Relaxed crystal structures

MgTe (I-43m), relaxed in r2SCAN+rVV10:
{"group": "I-43m", "cell": {"a": 8.752}, "sites": [["Mg", "8c", 0.1493, 0.1493, 0.1493], ["Te", "8c", 0.8292, 0.8292, 0.8292]]}

MgTe (P-3m1), relaxed in r2SCAN+rVV10:
{"group": "P-3m1", "cell": {"a": 4.349, "c": 15.011}, "sites": [["Te", "2c", 0, 0, 0.0924], ["Mg", "2d", "1/3", "2/3", 0.1816], ["Te", "2d", "1/3", "2/3", 0.6996], ["Mg", "2c", 0, 0, 0.4042]]}

MgTe (P42/mmc), relaxed in r2SCAN+rVV10:
{"group": "P4_2/mmc", "cell": {"a": 4.292, "c": 7.079}, "sites": [["Te", "2c", 0, 0.5, 0], ["Mg", "2e", 0, 0, 0.25]]}

MgTe (R-3m), relaxed in r2SCAN+rVV10:
{"group": "R-3m", "cell": {"a": 4.636, "c": 25.985}, "sites": [["Te", "6c", 0, 0, 0.0919], ["Mg", "6c", 0, 0, 0.4163]]}

MgTe (P42/mmc), relaxed in r2SCAN+rVV10:
{"group": "P4_2/mmc", "cell": {"a": 4.205, "c": 7.78}, "sites": [["Mg", "2c", 0, 0.5, 0], ["Te", "2e", 0, 0, 0.25]]}
